Relaxed structures: ScBi2S4Cl

In ScBi2S4Cl, one S atom in 12 (next to 1 Bi and 2 Sc) was replaced by P or I. All runs used one cell of 24 atoms, in which the atoms and the lattice relaxed.

ScBi2S4Cl (C2/m), relaxed in r2SCAN (our DFT code):
{"group": "C2/m", "cell": {"a": 12.5, "b": 3.852, "c": 8.976, "beta": 117.49}, "sites": [["Bi", "4i", 0.2073, 0, 0.7373], ["Cl", "2d", 0, 0.5, 0.5], ["S", "4i", 0.1174, 0.5, 0.9435], ["S", "4i", 0.1647, 0, 0.3084], ["Sc", "2a", 0, 0, 0]]}

ScBi2S4Cl (C2/m), relaxed in r2SCAN+SOC (our DFT code):
{"group": "C2/m", "cell": {"a": 12.575, "b": 3.842, "c": 9.151, "beta": 118.27}, "sites": [["Bi", "4i", 0.2075, 0, 0.7405], ["Cl", "2d", 0, 0.5, 0.5], ["S", "4i", 0.1159, 0.5, 0.9439], ["S", "4i", 0.1663, 0, 0.3062], ["Sc", "2a", 0, 0, 0]]}

ScBi2S4Cl (C2/m), relaxed in WC (SIESTA):
{"group": "C2/m", "cell": {"a": 12.244, "b": 3.865, "c": 8.396, "beta": 114.73}, "sites": [["Bi", "4i", 0.2058, 0, 0.7208], ["Cl", "2d", 0, 0.5, 0.5], ["S", "4i", 0.1198, 0.5, 0.9402], ["S", "4i", 0.1542, 0, 0.3204], ["Sc", "2a", 0, 0, 0]]}

P substituting for S (next to 1 Bi and 2 Sc) in ScBi2S4Cl (C2/m), 1 in 12, relaxed in r2SCAN (our DFT code):
24
Lattice="4.4407 0 -7.8045 -6.2274 -5.7875 -0.2356 -6.2274 5.7875 -0.2356" pbc="T T T"
Sc -1.793 -1.949 -8.019
Sc -1.793 1.949 -8.019
S -3.5 -3.88 -7.665
S -3.5 3.88 -7.665
P -3.61 0 -7.514
Bi -5.405 -1.861 -6.17
Bi -5.405 1.861 -6.17
S -7.252 0 -5.816
Bi 0.559 0 -5.822
S -1.168 -1.941 -5.554
S -1.168 1.941 -5.554
Cl -3.967 -3.857 -4.122
Cl -4.057 0 -4.091
Cl -3.967 3.857 -4.122
S -6.907 -1.911 -2.704
S -6.907 1.911 -2.704
S -0.657 0 -2.494
Bi -8.721 0 -2.438
Bi -2.462 -1.941 -2.213
Bi -2.462 1.941 -2.213
S -4.509 -3.85 -0.649
S -4.554 0 -0.606
S -4.509 3.85 -0.649
Sc -0.005 0 -0.003

P substituting for S (next to 1 Bi and 2 Sc) in ScBi2S4Cl (C2/m), 1 in 12, relaxed in PBEsol (our DFT code):
24
Lattice="4.1023 0 -7.3781 -6.0703 -5.7599 -0.4034 -6.0703 5.7599 -0.4034" pbc="T T T"
Sc -1.974 -1.95 -7.767
Sc -1.974 1.95 -7.767
S -3.679 -3.862 -7.461
S -3.679 3.862 -7.461
Sc 4.089 0 -7.363
P -3.768 0 -7.345
Bi -5.493 -1.871 -5.975
Bi -5.493 1.871 -5.975
S -7.373 0 -5.71
Bi 0.346 0 -5.464
S -1.431 -1.93 -5.293
S -1.431 1.93 -5.293
Cl -3.995 -3.844 -4.084
Cl -3.995 3.844 -4.084
Cl -4.066 0 -4.039
S -6.648 -1.927 -2.873
S -6.648 1.927 -2.873
Bi -8.463 0 -2.719
S -0.583 0 -2.482
Bi -2.419 -1.933 -2.318
Bi -2.419 1.933 -2.318
S -4.36 -3.85 -0.751
S -4.36 3.85 -0.751
S -4.419 0 -0.715

P substituting for S (next to 1 Bi and 2 Sc) in ScBi2S4Cl (C2/m), 1 in 12, relaxed in r2SCAN+SOC (our DFT code):
24
Lattice="4.5054 0 -7.872 -6.2592 -5.7839 -0.2041 -6.2592 5.7839 -0.2041" pbc="T T T"
Sc -1.757 -1.954 -8.051
Sc -1.757 1.954 -8.051
S -3.465 -3.879 -7.696
S -3.465 3.879 -7.696
P -3.584 0 -7.536
Bi -5.393 -1.855 -6.19
Bi -5.393 1.855 -6.19
Bi 0.571 0 -5.868
S -7.24 0 -5.819
S -1.145 -1.942 -5.586
S -1.145 1.942 -5.586
Cl -3.965 -3.852 -4.125
Cl -4.062 0 -4.099
Cl -3.965 3.852 -4.125
S -6.937 -1.905 -2.674
S -6.937 1.905 -2.674
S -0.646 0 -2.502
Bi -8.763 0 -2.38
Bi -2.451 -1.94 -2.205
Bi -2.451 1.94 -2.205
S -4.545 -3.845 -0.626
S -4.599 0 -0.582
S -4.545 3.845 -0.626
Sc -0.003 0 -0.004

P substituting for S (next to 1 Bi and 2 Sc) in ScBi2S4Cl (C2/m), 1 in 12, relaxed in HSE06 (our DFT code):
24
Lattice="4.7225 0 -8.1891 -6.2722 -5.7377 -0.0478 -6.2722 5.7377 -0.0478" pbc="T T T"
Sc -1.554 -1.929 -8.224
Sc -1.554 1.929 -8.224
S -3.25 -3.842 -7.788
S -3.25 3.842 -7.788
P -3.365 0 -7.63
Bi -5.18 -1.847 -6.268
Bi -5.18 1.847 -6.268
Bi 0.88 0 -6.155
S -6.994 0 -5.855
S -0.837 -1.91 -5.798
S -0.837 1.91 -5.798
Cl -3.883 -3.85 -4.103
Cl -3.946 0 -4.11
Cl -3.883 3.85 -4.103
S -7.029 -1.902 -2.494
S -0.756 0 -2.463
S -7.029 1.902 -2.494
Bi -8.813 0 -2.168
Bi -2.528 -1.921 -2.088
Bi -2.528 1.921 -2.088
S -4.556 -3.822 -0.519
S -4.6 0 -0.509
S -4.556 3.822 -0.519
Sc -0.002 0 -0.01

P substituting for S (next to 1 Bi and 2 Sc) in ScBi2S4Cl (C2/m), 1 in 12, relaxed in WC (SIESTA):
24
Lattice="4.0843 0 -7.4107 -6.063 -5.816 -0.4145 -6.063 5.816 -0.4145" pbc="T T T"
Sc -1.986 -1.975 -7.815
Sc -1.986 1.975 -7.815
S -3.686 -3.902 -7.495
S -3.686 3.902 -7.495
P -3.758 0 -7.379
Sc 4.074 0 -7.396
Bi -5.511 -1.9 -5.992
Bi -5.511 1.9 -5.992
S -7.418 0 -5.751
Bi 0.358 0 -5.489
S -1.465 -1.947 -5.327
S -1.465 1.947 -5.327
Cl -4.009 -3.879 -4.116
Cl -4.067 0 -4.056
Cl -4.009 3.879 -4.116
S -6.601 -1.954 -2.905
S -6.601 1.954 -2.905
Bi -8.438 0 -2.739
S -0.557 0 -2.497
Bi -2.425 -1.949 -2.344
Bi -2.425 1.949 -2.344
S -4.359 -3.891 -0.773
S -4.359 3.891 -0.773
S -4.423 0 -0.738

I substituting for S (next to 1 Bi and 2 Sc) in ScBi2S4Cl (C2/m), 1 in 12, relaxed in r2SCAN (our DFT code) (doubtful):
24
Lattice="4.5187 0 -7.6786 -6.4016 -5.9728 -0.2631 -6.4016 5.9728 -0.2631" pbc="T T T"
S -3.582 -3.996 -7.599
S -3.582 3.996 -7.599
I -3.706 0 -7.545
Bi 0.53 0 -5.832
Bi -5.954 -2.093 -5.714
S -7.681 0 -5.659
Bi -5.954 2.093 -5.714
S -1.259 -1.915 -5.482
S -1.259 1.915 -5.482
Cl -4.102 -3.997 -4.082
Cl -4.102 3.997 -4.082
Cl -4.234 0 -4.016
Bi -8.753 0 -3.138
S -7.035 -2.073 -2.796
S -7.035 2.073 -2.796
S -0.701 0 -2.486
Bi -2.443 -1.971 -2.19
Bi -2.443 1.971 -2.19
S -4.681 0 -0.663
S -4.637 -4.048 -0.471
S -4.637 4.048 -0.471
Sc -6.261 -2.195 -0.321
Sc -6.261 2.195 -0.321
Sc -0.017 0 -0.03

I substituting for S (next to 1 Bi and 2 Sc) in ScBi2S4Cl (C2/m), 1 in 12, relaxed in PBEsol (our DFT code):
24
Lattice="4.1308 0 -7.3291 -6.2127 -5.8493 -0.4633 -6.2127 5.8493 -0.4633" pbc="T T T"
S -3.761 -3.917 -7.495
S -3.761 3.917 -7.495
I -3.818 0 -7.402
S -7.699 0 -5.758
Bi -5.916 -2.023 -5.669
Bi -5.916 2.023 -5.669
Bi 0.385 0 -5.581
S -1.473 -1.905 -5.354
S -1.473 1.905 -5.354
Cl -4.155 -3.889 -4.15
Cl -4.155 3.889 -4.15
Cl -4.214 0 -4.029
Bi -8.803 0 -3.193
S -6.9 -1.951 -2.964
S -6.9 1.951 -2.964
S -0.663 0 -2.514
Bi -2.49 -1.916 -2.249
Bi -2.49 1.916 -2.249
S -4.469 0 -0.806
S -4.398 -3.985 -0.716
S -4.398 3.985 -0.716
Sc -6.04 -2.166 -0.538
Sc -6.04 2.166 -0.538
Sc 0.028 0 -0.058

I substituting for S (next to 1 Bi and 2 Sc) in ScBi2S4Cl (C2/m), 1 in 12, relaxed in r2SCAN+SOC (our DFT code):
24
Lattice="4.5064 0 -7.7211 -6.4287 -5.9054 -0.2908 -6.4287 5.9054 -0.2908" pbc="T T T"
S -3.598 -3.96 -7.665
S -3.598 3.96 -7.665
I -3.74 0 -7.589
Bi 0.501 0 -5.915
Bi -5.978 -2.026 -5.685
S -7.776 0 -5.738
Bi -5.978 2.026 -5.685
S -1.298 -1.894 -5.552
S -1.298 1.894 -5.552
Cl -4.165 -3.918 -4.19
Cl -4.165 3.918 -4.19
Cl -4.364 0 -4.038
Bi -8.937 0 -3.215
S -7.073 -2.048 -2.847
S -7.073 2.048 -2.847
S -0.69 0 -2.511
Bi -2.444 -1.962 -2.16
Bi -2.444 1.962 -2.16
S -4.688 0 -0.709
Sc -12.792 0 -0.634
S -4.632 -3.99 -0.535
S -4.632 3.99 -0.535
Sc -6.268 -2.16 -0.362
Sc -6.268 2.16 -0.362

I substituting for S (next to 1 Bi and 2 Sc) in ScBi2S4Cl (C2/m), 1 in 12, relaxed in HSE06 (our DFT code):
24
Lattice="4.7089 0 -7.8251 -6.4678 -5.9648 -0.1485 -6.4678 5.9648 -0.1485" pbc="T T T"
S -3.471 -3.979 -7.598
I -3.624 0 -7.602
S -3.471 3.979 -7.598
Bi 0.641 0 -5.92
Bi -5.908 -2.108 -5.707
Bi -5.908 2.108 -5.707
S -7.61 0 -5.556
S -1.122 -1.898 -5.521
S -1.122 1.898 -5.521
Cl -4.05 -4.019 -4.021
Cl -4.185 0 -3.985
Cl -4.05 4.019 -4.021
Bi -8.705 0 -3.091
S -7.072 -2.118 -2.673
S -7.072 2.118 -2.673
S -0.734 0 -2.447
Bi -2.437 -1.98 -2.137
Bi -2.437 1.98 -2.137
S -4.768 0 -0.575
S -4.73 -4.045 -0.343
S -4.73 4.045 -0.343
Sc -6.345 -2.17 -0.2
Sc -6.345 2.17 -0.2
Sc -0.06 0 -0.002

I substituting for S (next to 1 Bi and 2 Sc) in ScBi2S4Cl (C2/m), 1 in 12, relaxed in WC (SIESTA):
24
Lattice="4.1124 0 -7.354 -6.2081 -5.9077 -0.4769 -6.2081 5.9077 -0.4769" pbc="T T T"
S -3.772 -3.955 -7.525
S -3.772 3.955 -7.525
I -3.827 0 -7.438
S -7.729 0 -5.806
Bi -5.908 -2.037 -5.709
Bi -5.908 2.037 -5.709
Bi 0.391 0 -5.586
S -1.508 -1.928 -5.379
S -1.508 1.928 -5.379
Cl -4.165 -3.912 -4.174
Cl -4.165 3.912 -4.174
Cl -4.213 0 -4.059
Bi -8.831 0 -3.191
S -6.881 -1.962 -2.978
S -6.881 1.962 -2.978
S -0.628 0 -2.532
Bi -2.501 -1.935 -2.287
Bi -2.501 1.935 -2.287
S -4.474 0 -0.827
S -4.396 -4.028 -0.742
S -4.396 4.028 -0.742
Sc -6.027 -2.193 -0.55
Sc -6.027 2.193 -0.55
Sc 0.018 0 -0.059
